Relaxed structures: P4/nmm SrHBr(001) on P-1 Nb2Se9(001)

4 cells of SrHBr(001) on 1 of Nb2Se9(001), with [010] along [100]; the film is strained by +0.6% and −3.8% in the plane and +2.5% along its normal. The learned potential PET-MAD placed the film on the substrate, for up to three pairs of terminations. DFT then relaxed up to 6 Å on each side of the interface, with the rest of the substrate held and the rest of the film rigid, and the same atoms of each slab alone.

The interface (24 Br, 24 H, 12 Nb, 54 Se and 24 Sr atoms), relaxed in r2SCAN+rVV10:
138
Lattice="8.2038 0 0 -0.3284 8.3788 0 0 0 64" pbc="T T F"
Se 6.632 2.851 7.217
Se 4.675 4.086 7.172
Se 4.175 0.456 9.096
Nb 5.068 2.656 9.216
Se 1.272 1.839 9.252
Se 2.613 3.654 9.931
Se 7.257 2.112 10.492
Nb 2.874 1.456 11.409
Se 1.624 7.335 11.423
Se 5.158 2.912 11.765
Se 3.614 7.69 12.563
Se 0.768 2.373 12.694
Se 7.099 7.564 13.342
Nb 1.726 0.139 13.758
Se 2.809 2.484 13.882
Se 6.255 0.404 14.985
Se 5.1 5.219 15.207
Se 1.556 6.188 15.178
Se 7.135 4.107 15.297
Nb 7.185 6.673 15.94
Se 0.462 0.718 16.064
Se 2.603 8.114 16.083
Se 4.873 2.207 17.5
Se 2.404 3.19 17.48
Nb 6.026 4.631 17.624
Se 6.077 7.197 18.267
Se 3.451 5.116 18.386
Se -0.092 6.084 18.356
Se 7.284 2.521 18.578
Se 2.609 0.326 19.744
Nb 3.589 2.774 19.798
Se 6.09 3.762 20.217
Se 1.398 3.684 20.941
Se 4.573 0.605 20.957
Se 8.084 0.526 21.681
Nb 2.382 1.514 22.1
Se 3.361 3.963 22.154
Se 6.89 1.768 23.32
Se 5.734 6.583 23.542
Se 2.191 7.551 23.513
Se 7.77 5.47 23.631
Nb 7.82 8.036 24.274
Se 3.567 1.099 24.418
Se 1.097 2.082 24.399
Se 5.508 3.57 25.834
Se 3.039 4.553 25.815
Nb 6.661 5.995 25.959
Se 7.04 0.181 26.602
Se 4.086 6.48 26.72
Se 0.543 7.448 26.691
Se 7.919 3.884 26.913
Se 3.161 1.822 28.004
Nb 4.246 4.155 28.12
Se 6.747 5.118 28.554
Se 5.21 1.922 29.263
Se 2.088 5.042 29.394
Se 0.684 1.751 29.881
Nb 3.071 2.816 30.485
Se 4.114 5.249 30.519
Se 6.768 2.442 31.459
Se 3.268 0.504 31.83
Nb 0.827 1.546 32.352
Se 4.566 2.323 32.687
Se 1.865 3.645 32.88
Se -0.186 7.714 33.452
Se 7.616 1.27 34.505
Br 6.009 3.392 36.63
Br 1.966 3.361 36.677
Br 1.819 7.507 36.67
Br 5.829 7.457 36.753
Sr -0.011 1.237 37.885
Sr 4.079 1.242 37.952
Sr -0.183 5.431 37.951
Sr 3.9 5.424 37.998
H 2.025 1.243 39.312
H 6.143 1.253 39.301
H -0.107 3.329 39.3
H 4.005 3.324 39.332
H 1.851 5.431 39.346
H 5.977 5.413 39.344
H -0.26 7.531 39.306
H 3.824 7.536 39.344
Sr 1.943 3.33 40.691
Sr 6.058 3.33 40.7
Sr 1.778 7.532 40.697
Sr 5.891 7.529 40.675
Br -0.02 1.241 41.893
Br 4.082 1.241 41.893
Br -0.185 5.43 41.893
Br 3.917 5.43 41.893
Br 1.948 3.335 44.129
Br 6.049 3.335 44.129
Br 1.783 7.524 44.129
Br 5.885 7.524 44.129
Sr -0.021 1.241 45.332
Sr 4.081 1.241 45.332
Sr -0.185 5.43 45.332
Sr 3.917 5.43 45.332
H 2.031 1.239 46.724
H 6.133 1.239 46.724
H -0.105 3.336 46.721
H 3.997 3.336 46.721
H 1.867 5.428 46.724
H 5.969 5.428 46.724
H -0.269 7.525 46.721
H 3.833 7.525 46.721
Sr 1.948 3.335 48.113
Sr 6.05 3.335 48.113
Sr 1.783 7.525 48.113
Sr 5.885 7.525 48.113
Br -0.02 1.241 49.316
Br 4.082 1.241 49.316
Br -0.185 5.43 49.316
Br 3.917 5.43 49.316
Br 1.948 3.335 51.553
Br 6.049 3.335 51.553
Br 1.783 7.524 51.553
Br 5.885 7.524 51.553
Sr -0.027 1.244 52.77
Sr 4.074 1.244 52.77
Sr -0.192 5.434 52.77
Sr 3.91 5.434 52.77
H 2.025 1.24 54.15
H 6.127 1.24 54.15
H -0.105 3.341 54.145
H 3.997 3.341 54.145
H 1.861 5.43 54.15
H 5.963 5.43 54.15
H -0.269 7.53 54.145
H 3.833 7.53 54.145
Sr 1.948 3.339 55.515
Sr 6.05 3.339 55.515
Sr 1.784 7.529 55.515
Sr 5.885 7.529 55.515
Br -0.021 1.246 56.833
Br 4.08 1.246 56.833
Br -0.186 5.435 56.833
Br 3.916 5.435 56.833

The strained slab of P4/nmm SrHBr(001) alone (24 Br, 24 H and 24 Sr atoms), relaxed in r2SCAN+rVV10:
72
Lattice="8.2038 0 0 -0.3284 8.3788 0 0 0 33.6" pbc="T T F"
Br 1.968 3.353 6.723
Br 6.07 3.353 6.723
Br 1.804 7.543 6.722
Br 5.906 7.542 6.722
Sr 0 1.257 8.014
Sr 4.102 1.258 8.014
Sr -0.165 5.448 8.013
Sr 3.937 5.449 8.014
H 2.05 1.257 9.39
H 6.152 1.257 9.39
H -0.083 3.352 9.385
H 4.019 3.352 9.385
H 1.886 5.447 9.39
H 5.988 5.447 9.39
H -0.246 7.542 9.385
H 3.855 7.542 9.385
Sr 1.968 3.352 10.766
Sr 6.07 3.352 10.766
Sr 1.804 7.541 10.768
Sr 5.906 7.542 10.768
Br 0 1.256 11.969
Br 4.102 1.256 11.969
Br -0.164 5.445 11.969
Br 3.938 5.445 11.969
Br 1.968 3.35 14.206
Br 6.07 3.35 14.206
Br 1.804 7.54 14.206
Br 5.906 7.54 14.206
Sr -0.001 1.256 15.409
Sr 4.101 1.256 15.409
Sr -0.165 5.445 15.409
Sr 3.937 5.445 15.409
H 2.051 1.254 16.8
H 6.153 1.254 16.8
H -0.084 3.351 16.798
H 4.018 3.351 16.798
H 1.887 5.444 16.8
H 5.989 5.444 16.8
H -0.248 7.54 16.798
H 3.853 7.54 16.798
Sr 1.968 3.35 18.189
Sr 6.07 3.35 18.189
Sr 1.804 7.54 18.189
Sr 5.906 7.54 18.189
Br 0 1.256 19.392
Br 4.102 1.256 19.392
Br -0.164 5.445 19.392
Br 3.938 5.445 19.392
Br 1.968 3.35 21.629
Br 6.07 3.35 21.629
Br 1.804 7.54 21.629
Br 5.906 7.54 21.629
Sr -0.007 1.26 22.846
Sr 4.095 1.26 22.846
Sr -0.171 5.449 22.846
Sr 3.931 5.449 22.846
H 2.046 1.256 24.226
H 6.148 1.256 24.226
H -0.084 3.356 24.221
H 4.017 3.356 24.221
H 1.881 5.445 24.226
H 5.983 5.445 24.226
H -0.249 7.546 24.221
H 3.853 7.546 24.221
Sr 1.968 3.354 25.591
Sr 6.07 3.354 25.591
Sr 1.804 7.544 25.591
Sr 5.906 7.544 25.591
Br -0.001 1.261 26.909
Br 4.101 1.261 26.909
Br -0.165 5.45 26.909
Br 3.937 5.45 26.909
